Relaxed point defects in LiMg4InS6 (C2/m)

Each is one defect in a periodic cell, named by the atoms that it adds and removes. Nearby atoms may have rearranged, and its site needn't be the most stable one. Unless it was free, the lattice is the bulk crystal's, which may come from another functional.

In in place of one S atom (In5Li4Mg16S23, charge -1, atomic moments summing to 0.9 μB), loosely relaxed in r2SCAN:
48
Lattice="-5.3355 -5.5642 6.0405 5.3355 -5.5642 -6.0405 7.4916 -5.5642 6.0596" pbc="T T T"
Mg 4.243 -7.553 -3.196
S 2.115 -7.465 -1.557
S 2.113 -3.691 -1.553
S 5.302 -9.204 -1.533
In 5.237 -5.578 -1.387
Mg 3.199 -9.255 0.012
Mg 9.63 -9.327 -0.016
Mg 6.548 -7.555 0.119
Li 3.014 -5.551 0.178
S 1.035 -9.135 1.385
S 1.034 -2.018 1.381
S 4.243 -11.139 1.526
S 10.667 -11.14 1.474
S 1.049 -5.577 1.537
S 7.509 -9.285 1.579
S 4.283 -7.487 1.564
S 4.283 -3.659 1.566
Mg -1.092 -9.164 2.847
In 2.094 -11.142 3.009
Mg 2.129 -7.495 3.036
In 5.318 -5.575 3.015
Mg 2.13 -3.655 3.038
Mg 5.322 -13.005 3.077
In 8.614 -11.142 3.065
Mg 5.32 -9.273 3.075
Mg 8.556 -7.411 3.065
In -1.031 -5.574 3.066
S 6.415 -14.844 4.517
S 6.46 -11.14 4.524
S -0.036 -7.509 4.508
S 6.413 -7.434 4.517
S -3.152 -5.574 4.544
S 3.185 -5.575 4.5
S 3.285 -13.119 4.632
S 3.28 -9.161 4.628
Mg 7.475 -12.962 6.03
Li 4.229 -11.139 6.022
Mg 7.471 -9.319 6.029
Mg 4.292 -7.389 6.023
Li -5.284 -5.576 6.04
Mg -2.136 -7.455 6.051
Li 1.065 -5.575 6.054
Mg 1.208 -9.161 6.158
S 5.329 -9.304 7.547
S 5.33 -12.974 7.552
S 2.136 -11.141 7.624
S 2.173 -7.432 7.616
Mg 3.221 -9.304 9.103

In in place of one S atom (In5Li4Mg16S23, charge +2, atomic moments summing to 0.6 μB), loosely relaxed in r2SCAN:
48
Lattice="-5.3355 -5.5642 6.0405 5.3355 -5.5642 -6.0405 7.4916 -5.5642 6.0596" pbc="T T T"
Mg 4.21 -7.439 -2.997
S 2.069 -7.464 -1.55
S 5.363 -5.527 -1.554
S 5.334 -9.154 -1.487
S 2.195 -3.644 -1.513
Mg 3.211 -9.294 -0.053
Mg 6.479 -7.376 -0.053
Mg 9.639 -9.244 0.015
Li 3.224 -5.512 -0.047
Li 6.519 -10.512 0.212
S 4.296 -11.197 1.396
S 4.42 -7.47 1.441
S 10.607 -11.18 1.492
S 1.088 -5.556 1.471
S 4.311 -3.695 1.492
S 1.089 -9.204 1.551
S 7.604 -9.136 1.604
S 0.982 -1.881 1.578
Mg 2.39 -7.409 2.709
Mg -1.134 -9.442 2.871
Mg 5.343 -13.01 3
In 2.138 -11.12 3.002
In 8.543 -11.138 3.02
Mg 5.394 -9.244 3.039
In 5.351 -5.579 3.032
In -1.063 -5.507 2.984
Mg 2.106 -3.702 3.019
Mg 8.624 -7.401 3.104
S 6.361 -14.833 4.506
S 3.21 -13.001 4.491
S 6.446 -11.113 4.485
S 3.163 -9.214 4.453
S 6.371 -7.439 4.549
S 3.075 -5.632 4.5
S -3.189 -5.581 4.56
In 0.382 -7.198 4.984
Mg 7.483 -12.962 6.042
Mg 7.459 -9.297 6.044
Mg 4.269 -7.452 6.025
Li 7.451 -5.57 6.002
Li 4.329 -11.175 6.059
Mg 1.188 -9.593 6.166
Mg -2.443 -7.442 6.183
S 2.09 -7.417 7.45
S 5.453 -13.047 7.606
S 2.205 -11.186 7.631
S 5.352 -9.273 7.578
Mg 3.211 -9.282 9.076

In in place of one S atom (In5Li4Mg16S23, charge +4, atomic moments summing to 0.6 μB), loosely relaxed in r2SCAN:
48
Lattice="-5.3355 -5.5642 6.0405 5.3355 -5.5642 -6.0405 7.4916 -5.5642 6.0596" pbc="T T T"
Mg 4.213 -7.453 -3.071
S 2.104 -7.511 -1.562
S 5.356 -5.525 -1.574
S 5.332 -9.305 -1.548
S 2.181 -3.723 -1.546
Mg 2.932 -9.345 -0.114
Mg 9.672 -9.32 -0.071
Mg 6.558 -7.255 -0.146
Li 3.252 -5.61 -0.063
Mg 0.026 -3.772 -0.027
Li 5.369 -9.377 0.713
S 7.504 -9.402 1.391
S 4.399 -7.505 1.434
S 4.359 -3.703 1.41
S 4.259 -11.207 1.455
S 10.593 -11.229 1.465
S 1.046 -9.268 1.534
S 1.028 -1.928 1.539
S 1.032 -5.656 1.578
Mg -1.171 -9.497 2.827
Mg 2.339 -7.478 2.775
In -1.158 -5.503 2.805
Mg 2.182 -3.717 2.948
Mg 5.365 -13.082 3.024
In 2.108 -11.159 2.993
In 8.567 -11.18 3.05
Mg 8.595 -7.529 3.019
In 5.474 -5.624 2.954
Mg 5.308 -9.295 3.295
S 3.261 -5.625 4.403
S 6.434 -14.9 4.48
S 3.233 -13.041 4.455
S 6.459 -11.18 4.492
S 3.08 -9.196 4.482
S 6.456 -7.489 4.504
S -3.05 -5.71 4.465
In 1.139 -5.953 5.8
Mg 7.476 -13.025 6.014
Li 4.332 -11.245 6.021
Mg 4.345 -7.48 5.977
Li 7.436 -5.646 6.035
Mg 1.176 -9.514 6.137
Mg -2.331 -7.511 6.145
S 5.349 -9.26 7.495
S 2.164 -7.54 7.501
S 5.415 -13.108 7.581
S 2.248 -11.235 7.561
Mg 3.265 -9.363 9.072

In in place of one Li atom (In5Li3Mg16S24, charge +2), relaxed in r2SCAN:
48
Lattice="-5.3355 -5.5642 6.0405 5.3355 -5.5642 -6.0405 7.4916 -5.5642 6.0596" pbc="T T T"
Mg 4.246 -7.454 -2.972
S 5.328 -9.259 -1.529
S 2.098 -7.449 -1.528
S 5.379 -5.566 -1.541
S 2.099 -3.684 -1.526
Mg 3.247 -9.26 -0.021
Mg 9.58 -9.26 0.032
Mg 6.415 -7.412 0.007
Li 3.22 -5.56 -0.014
S 4.212 -11.13 1.517
S 10.692 -11.13 1.533
S 1.071 -9.267 1.478
S 7.502 -9.258 1.544
S 4.296 -7.477 1.522
S 1.104 -5.566 1.522
S 4.298 -3.653 1.524
S 1.071 -1.865 1.478
Mg 5.317 -12.95 2.987
Mg 5.317 -9.308 2.986
Mg 8.582 -7.453 2.986
In -1 -5.566 2.974
In 5.308 -5.566 2.959
In 2.184 -11.129 3.093
In 8.493 -11.13 3.079
Mg -1.09 -9.243 3.068
Mg 2.175 -7.386 3.067
Mg 2.175 -3.746 3.066
S 3.194 -13.041 4.528
S 6.388 -11.129 4.53
S 3.196 -9.218 4.53
S -0.009 -7.438 4.508
S -3.2 -5.566 4.518
S 3.282 -5.566 4.534
S 6.423 -14.831 4.575
S 6.423 -7.429 4.575
Mg 1.079 -9.284 6.046
Mg -2.088 -7.435 6.019
Mg 7.493 -12.919 6.056
Li 4.278 -11.132 6.069
Mg 7.491 -9.341 6.056
Mg 4.245 -7.434 6.072
Li 1.07 -5.565 6.052
In 7.492 -5.565 6.056
S 5.394 -13.012 7.578
S 2.113 -11.129 7.595
S 5.395 -9.248 7.579
S 2.164 -7.436 7.58
Mg 3.247 -9.241 9.024

Mg in place of one Li atom (In8Li7Mg33S48, charge +1), relaxed in r2SCAN:
96
Lattice="4.2574 0 -12.0906 -12.8271 0 -0.0191 -6.4135 11.1284 -0.0095" pbc="T T T"
Mg 1.026 1.859 -12.093
Mg -5.388 9.27 -12.103
S -4.33 0 -10.562
S 2.12 0 -10.575
S -7.5 1.855 -10.629
S -1.063 1.881 -10.583
S -10.683 3.671 -10.602
S -4.277 3.674 -10.594
S -7.528 5.561 -10.563
S -1.114 5.568 -10.554
S -10.691 7.456 -10.603
S -4.27 7.458 -10.593
S -7.477 9.248 -10.593
S -13.914 9.274 -10.638
In -0.041 0 -9.055
Mg -9.647 1.882 -9.064
Mg -3.222 1.875 -9.073
Mg -6.422 3.711 -9.071
Mg -0.014 3.692 -9.07
In -9.636 5.563 -9.083
In -3.223 5.566 -9.073
Mg -12.836 7.417 -9.081
Mg -6.428 7.437 -9.079
Mg -3.234 9.247 -9.055
Mg -9.636 9.254 -9.082
In -6.4 0 -9.044
S -8.529 0 -7.61
S -2.14 0 -7.578
S -5.379 1.905 -7.572
S 1.034 1.877 -7.562
S -8.578 3.669 -7.576
S -2.17 3.677 -7.563
S -11.74 5.554 -7.604
S -5.327 5.575 -7.595
S -8.584 7.452 -7.572
S -2.165 7.46 -7.566
S -11.793 9.224 -7.582
S -5.379 9.252 -7.572
Li -4.285 0 -6.056
Mg -7.487 1.848 -6.059
Mg -1.083 1.848 -6.052
Mg -10.699 3.717 -6.065
Mg -4.285 3.734 -6.056
Li -7.492 5.565 -6.06
Li -1.079 5.565 -6.051
Mg -10.699 7.395 -6.065
Mg -4.285 7.412 -6.055
Mg -13.9 9.281 -6.069
Mg -7.497 9.281 -6.061
Li 2.128 0 -6.046
S -12.82 3.669 -4.555
S -12.814 7.452 -4.557
S -16.018 9.252 -4.558
S -6.431 0 -4.533
S -0.041 0 -4.501
S -9.605 1.877 -4.549
S -3.192 1.905 -4.539
S -6.4 3.677 -4.548
S -9.657 5.554 -4.526
S -3.243 5.575 -4.516
S -6.406 7.46 -4.545
S -9.605 9.224 -4.548
In -8.529 0 -3.056
In -2.171 0 -3.067
Mg -11.75 1.882 -3.066
Mg -14.97 7.437 -3.051
Mg -5.337 9.247 -3.056
Mg -5.348 1.875 -3.038
Mg -8.556 3.692 -3.041
Mg -2.148 3.712 -3.039
In -11.761 5.563 -3.047
In -5.348 5.566 -3.038
Mg -8.561 7.418 -3.049
Mg -11.762 9.254 -3.047
S -13.87 5.562 -1.567
S -7.456 5.568 -1.557
S -10.691 0.001 -1.536
S -4.24 0 -1.549
S -7.507 1.881 -1.528
S -1.07 1.854 -1.482
S -10.714 3.671 -1.528
S -4.293 3.673 -1.518
S -10.707 7.455 -1.527
S -4.3 7.458 -1.518
S -13.921 9.248 -1.537
S -7.484 9.274 -1.492
Li -6.414 0 -0.01
Mg 0 0 -0.001
Mg -9.596 1.859 -0.017
Mg -6.414 3.721 -0.01
Mg -12.827 3.753 -0.02
Li -9.621 5.565 -0.015
Li -3.207 5.565 -0.005
Mg -12.827 7.407 -0.019
Mg -6.414 7.377 -0.01
Mg -16.01 9.27 -0.027

Mg in place of one In atom (In7Li8Mg33S48, charge -1), relaxed in r2SCAN:
96
Lattice="4.2574 0 -12.0906 -12.8271 0 -0.0191 -6.4135 11.1284 -0.0095" pbc="T T T"
Li -2.153 0.003 -12.092
Mg -5.363 1.846 -12.097
Mg 1.077 1.883 -12.065
Mg -8.576 3.75 -12.063
Mg -2.161 3.716 -12.098
Li -11.746 5.563 -12.068
Li -5.436 5.568 -12.052
Mg -8.576 7.379 -12.061
Mg -2.161 7.413 -12.098
Mg -11.75 9.248 -12.085
Mg -5.363 9.283 -12.097
Li -14.98 11.126 -12.111
S -4.317 0 -10.559
S 2.096 0.001 -10.551
S -7.48 1.882 -10.601
S -1.06 1.898 -10.58
S -10.684 3.682 -10.599
S -4.273 3.676 -10.588
S -7.537 5.563 -10.555
S -1.118 5.565 -10.562
S -10.685 7.447 -10.6
S -4.273 7.453 -10.586
S -13.887 9.231 -10.6
S -7.48 9.249 -10.601
In -6.428 0 -9.082
In -0.014 0 -9.072
Mg -9.634 1.911 -9.087
Mg -3.221 1.874 -9.078
Mg -6.471 3.716 -9.084
Mg 0.029 3.716 -9.07
Mg -9.633 5.565 -9.086
In -3.22 5.564 -9.078
Mg -12.799 7.414 -9.089
Mg -6.473 7.413 -9.085
Mg -9.634 9.218 -9.088
Mg -3.22 9.256 -9.078
S -8.539 0.002 -7.604
S -2.126 0.001 -7.596
S -5.382 1.897 -7.576
S 1.038 1.881 -7.555
S -8.586 3.682 -7.574
S -2.169 3.675 -7.567
S -11.731 5.565 -7.621
S -5.323 5.566 -7.595
S -8.586 7.447 -7.573
S -2.171 7.453 -7.568
S -11.788 9.248 -7.574
S -5.381 9.23 -7.576
Li -4.29 0.004 -6.063
Mg -1.078 1.845 -6.058
Mg -7.518 1.882 -6.09
Mg -10.694 3.75 -6.112
Mg -4.282 3.716 -6.057
Li -13.832 5.565 -6.121
Li -7.524 5.567 -6.1
Mg -10.694 7.38 -6.111
Mg -4.281 7.413 -6.055
Mg -7.519 9.248 -6.091
Mg -13.906 9.283 -6.079
Li -4.29 11.125 -6.064
S -9.619 1.894 -4.553
S -12.805 3.668 -4.561
S -12.806 7.462 -4.56
S -16.02 9.239 -4.565
S -9.618 9.236 -4.553
S -6.459 0.008 -4.527
S -3.194 1.892 -4.546
S -6.402 3.677 -4.543
S -9.657 5.564 -4.521
S -3.237 5.563 -4.519
S -6.403 7.453 -4.544
S -6.458 11.12 -4.527
Mg -14.965 7.436 -3.051
In -8.557 0.001 -3.036
In -2.144 0.001 -3.028
Mg -11.763 1.865 -3.042
Mg -5.35 1.869 -3.033
Mg -8.564 3.692 -3.032
Mg -2.136 3.692 -3.031
In -11.763 5.564 -3.042
In -5.349 5.565 -3.033
Mg -8.564 7.437 -3.032
Mg -11.762 9.265 -3.042
Mg -5.348 9.259 -3.032
S -13.869 5.565 -1.563
S -17.069 11.121 -1.556
S -4.241 0.008 -1.536
S -7.505 1.892 -1.519
S -1.081 1.894 -1.512
S -10.722 3.668 -1.522
S -4.299 3.677 -1.521
S -7.462 5.565 -1.546
S -10.723 7.461 -1.522
S -4.298 7.452 -1.519
S -13.907 9.234 -1.531
S -7.505 9.238 -1.52
